Relaxed structures from a DFT study of an adatom of H on free-standing monolayer h-BN

They can include metastable forms and reference structures, such as a clean host or a free molecule. Learned potentials proposed many of the starting structures, and made any amorphous part.

A slab (B81HN81, net moment 1 μB), relaxed in rev-vdW-DF2:
163
Lattice="22.5838 0 0 -11.2919 19.5581 0 0 0 16" pbc="T T F"
B 0 0 6.717
B 2.51 0 6.723
B 5.019 0 6.728
B 7.528 0 6.723
B 10.037 0 6.715
B 12.547 0 6.708
B 15.056 0 6.706
B 17.565 0 6.708
B 20.074 0 6.711
N 0 1.449 6.714
N 2.509 1.449 6.727
N 5.019 1.449 6.73
N 7.528 1.449 6.723
N 10.037 1.449 6.715
N 12.547 1.449 6.708
N 15.056 1.449 6.706
N 17.565 1.449 6.709
N 20.075 1.449 6.713
B -1.255 2.173 6.715
B 1.255 2.173 6.722
B 3.764 2.173 6.73
B 6.273 2.173 6.727
B 8.783 2.173 6.719
B 11.292 2.173 6.711
B 13.801 2.173 6.707
B 16.31 2.173 6.707
B 18.82 2.173 6.711
N -1.255 3.622 6.717
N 1.255 3.622 6.724
N 3.764 3.622 6.729
N 6.273 3.622 6.726
N 8.783 3.622 6.718
N 11.292 3.622 6.711
N 13.801 3.622 6.707
N 16.311 3.622 6.707
N 18.82 3.622 6.711
B -2.509 4.346 6.714
B 0 4.346 6.72
B 2.509 4.346 6.727
B 5.019 4.346 6.727
B 7.528 4.346 6.722
B 10.037 4.346 6.714
B 12.547 4.346 6.708
B 15.056 4.346 6.707
B 17.565 4.346 6.709
N -2.509 5.795 6.714
N 0 5.795 6.72
N 2.509 5.795 6.725
N 5.019 5.795 6.725
N 7.528 5.795 6.72
N 10.037 5.795 6.713
N 12.547 5.795 6.708
N 15.056 5.795 6.707
N 17.565 5.795 6.709
B -3.764 6.519 6.711
B -1.255 6.519 6.716
B 1.255 6.519 6.721
B 3.764 6.519 6.723
B 6.273 6.519 6.721
B 8.783 6.519 6.716
B 11.292 6.519 6.71
B 13.801 6.519 6.708
B 16.31 6.519 6.708
N -3.764 7.968 6.711
N -1.255 7.968 6.715
N 1.255 7.968 6.719
N 3.764 7.968 6.72
N 6.273 7.968 6.718
N 8.783 7.968 6.714
N 11.292 7.968 6.71
N 13.801 7.968 6.708
N 16.31 7.968 6.709
B -5.019 8.693 6.71
B -2.509 8.693 6.713
B 0 8.693 6.716
B 2.509 8.693 6.718
B 5.019 8.693 6.718
B 7.528 8.693 6.715
B 10.037 8.692 6.712
B 12.547 8.692 6.71
B 15.056 8.692 6.709
N -5.019 10.141 6.712
N -2.509 10.141 6.712
N 0 10.141 6.714
N 2.509 10.141 6.715
N 5.019 10.141 6.714
N 7.528 10.141 6.713
N 10.037 10.141 6.711
N 12.547 10.141 6.711
N 15.056 10.141 6.711
B -6.273 10.866 6.712
B -3.764 10.866 6.712
B -1.255 10.866 6.713
B 1.255 10.866 6.713
B 3.764 10.866 6.713
B 6.273 10.866 6.712
B 8.783 10.866 6.712
B 11.292 10.866 6.712
B 13.801 10.866 6.712
N -6.273 12.314 6.715
N -3.764 12.314 6.714
N -1.255 12.314 6.712
N 1.255 12.314 6.711
N 3.764 12.314 6.71
N 6.273 12.314 6.71
N 8.783 12.314 6.711
N 11.292 12.314 6.713
N 13.801 12.314 6.714
B -7.528 13.039 6.716
B -5.019 13.039 6.715
B -2.509 13.039 6.713
B 0 13.039 6.711
B 2.509 13.039 6.71
B 5.019 13.039 6.709
B 7.528 13.039 6.71
B 10.037 13.039 6.712
B 12.547 13.039 6.715
N -7.528 14.487 6.719
N -5.019 14.488 6.718
N -2.509 14.488 6.714
N 0 14.488 6.71
N 2.509 14.488 6.708
N 5.019 14.488 6.708
N 7.528 14.487 6.71
N 10.037 14.487 6.713
N 12.547 14.487 6.717
B -8.782 15.212 6.719
B -6.273 15.212 6.72
B -3.764 15.212 6.717
B -1.255 15.212 6.713
B 1.255 15.212 6.709
B 3.764 15.212 6.707
B 6.273 15.212 6.708
B 8.783 15.212 6.711
B 11.292 15.212 6.716
N -8.782 16.661 6.721
N -6.273 16.661 6.723
N -3.764 16.661 6.719
N -1.255 16.661 6.713
N 1.255 16.661 6.708
N 3.764 16.661 6.706
N 6.273 16.661 6.708
N 8.783 16.661 6.711
N 11.292 16.661 6.716
B -10.037 17.385 6.718
B -7.528 17.385 6.724
B -5.019 17.385 6.723
B -2.509 17.385 6.717
B 0 17.385 6.711
B 2.509 17.385 6.707
B 5.019 17.385 6.707
B 7.528 17.385 6.709
B 10.037 17.385 6.713
N -10.037 18.833 6.715
N -7.528 18.834 6.726
N -5.019 18.834 6.725
N -2.509 18.834 6.718
N 0 18.834 6.711
N 2.509 18.834 6.707
N 5.019 18.834 6.707
N 7.528 18.834 6.709
N 10.037 18.834 6.71
H 0.062 0.02 9.294

A slab (B81HN81, charge -1), relaxed in rev-vdW-DF2:
163
Lattice="22.5838 0 0 -11.2919 19.5581 0 0 0 16" pbc="T T F"
B 10.036 -0.001 6.933
B 12.548 -0.001 6.933
N -3.763 7.968 6.935
N -1.254 7.969 6.925
N 1.255 7.969 6.926
N 3.763 7.968 6.938
B -5.017 8.692 6.931
B -2.508 8.691 6.912
B 0 8.691 6.905
B 2.508 8.691 6.914
B 5.017 8.692 6.934
N -5.018 10.142 6.911
N -2.509 10.142 6.882
N 0 10.142 6.872
N 2.509 10.142 6.884
N 5.018 10.142 6.913
N 15.056 10.142 6.949
B -6.273 10.868 6.93
B -3.764 10.866 6.89
B -1.254 10.865 6.867
B 1.255 10.865 6.868
B 3.764 10.866 6.891
B 6.273 10.868 6.932
N -6.273 12.315 6.934
N -3.764 12.315 6.882
N -1.254 12.314 6.855
N 1.255 12.315 6.855
N 3.764 12.315 6.883
N 6.273 12.315 6.936
B -5.019 13.041 6.911
B -2.51 13.039 6.867
B 0 13.039 6.853
B 2.51 13.039 6.868
B 5.019 13.041 6.912
N -5.017 14.487 6.924
N -2.509 14.487 6.872
N 0 14.487 6.855
N 2.509 14.487 6.872
N 5.018 14.487 6.924
B -3.765 15.213 6.905
B -1.255 15.212 6.868
B 1.255 15.212 6.868
B 3.766 15.213 6.904
N -3.763 16.66 6.925
N -1.254 16.66 6.883
N 1.255 16.66 6.883
N 3.763 16.66 6.924
B -2.511 17.385 6.914
B 0 17.385 6.891
B 2.511 17.385 6.913
N -2.51 18.833 6.938
N 0 18.833 6.913
N 2.51 18.833 6.937
B 7.523 -0.002 6.982
B 15.061 -0.002 6.98
N 7.526 1.448 7.002
N 10.037 1.448 6.953
N 12.547 1.448 6.953
N 15.057 1.448 6.999
B 8.778 2.171 6.98
B 11.292 2.171 6.957
B 13.805 2.171 6.978
B 16.319 2.169 7.047
N 6.271 3.621 7.04
N 8.781 3.621 6.986
N 11.292 3.621 6.967
N 13.802 3.621 6.984
N 16.312 3.621 7.036
B 7.523 4.343 7.004
B 10.035 4.345 6.975
B 12.548 4.345 6.974
B 15.061 4.343 7
B 17.574 4.341 7.047
N -2.508 5.796 7.007
N 0 5.798 7.009
N 2.508 5.796 7.01
N 5.017 5.794 7.003
N 7.527 5.794 6.986
N 10.037 5.795 6.974
N 12.547 5.795 6.973
N 15.057 5.794 6.983
N 17.567 5.794 6.999
B -3.76 6.516 6.98
B -1.253 6.516 6.979
B 1.253 6.516 6.98
B 3.76 6.516 6.983
B 6.269 6.517 6.98
B 8.78 6.519 6.975
B 11.292 6.519 6.972
B 13.803 6.519 6.972
B 16.315 6.517 6.976
N 6.272 7.968 6.953
N 8.782 7.969 6.967
N 11.292 7.969 6.972
N 13.802 7.969 6.965
N 16.311 7.968 6.95
B 7.526 8.693 6.956
B 10.037 8.695 6.973
B 12.547 8.695 6.972
B 15.057 8.693 6.954
N 7.528 10.142 6.952
N 10.037 10.143 6.983
N 12.547 10.143 6.982
B 8.783 10.871 6.976
B 11.292 10.872 6.999
B 13.801 10.871 6.975
N 8.782 12.316 6.997
N 11.292 12.316 7.033
N 13.801 12.316 6.997
B -7.529 13.044 6.978
B 7.529 13.044 6.979
B 10.038 13.049 7.045
B 12.546 13.049 7.044
N -7.527 14.488 7.005
N 7.527 14.488 7.005
B -6.275 15.215 6.977
B 6.275 15.215 6.977
N -6.271 16.659 7.008
N 6.271 16.659 7.007
B -5.022 17.385 6.979
B 5.022 17.385 6.978
N -5.018 18.832 7.009
N 5.018 18.832 7.006
N 5.017 1.447 7.108
N 17.566 1.447 7.104
B 6.264 2.169 7.05
N -1.254 3.626 7.132
N 1.254 3.626 7.134
N 3.762 3.622 7.109
N 18.822 3.622 7.105
B -2.501 4.34 7.081
B 0 4.341 7.092
B 2.501 4.34 7.084
B 5.01 4.341 7.051
N 10.037 14.489 7.102
N 12.547 14.489 7.102
B -8.784 15.222 7.079
B 8.784 15.222 7.079
N -8.779 16.66 7.13
N 8.779 16.66 7.13
B -7.532 17.388 7.091
B 7.533 17.388 7.09
N -7.525 18.831 7.133
N 7.525 18.831 7.13
B -6.283 19.555 7.083
B 6.283 19.555 7.08
B 3.748 2.164 7.175
B 18.835 2.164 7.171
B 11.292 15.23 7.169
N 2.511 1.45 7.294
N 20.073 1.45 7.291
B -1.233 2.164 7.282
B 1.233 2.164 7.284
N 11.292 16.659 7.289
B -10.034 17.408 7.281
B 10.035 17.408 7.281
B -8.801 19.544 7.283
B 8.801 19.544 7.282
N 0 1.472 7.412
N -10.017 18.822 7.411
N 10.017 18.822 7.412
B 0 -0.001 7.897
H 0 -0.002 9.147
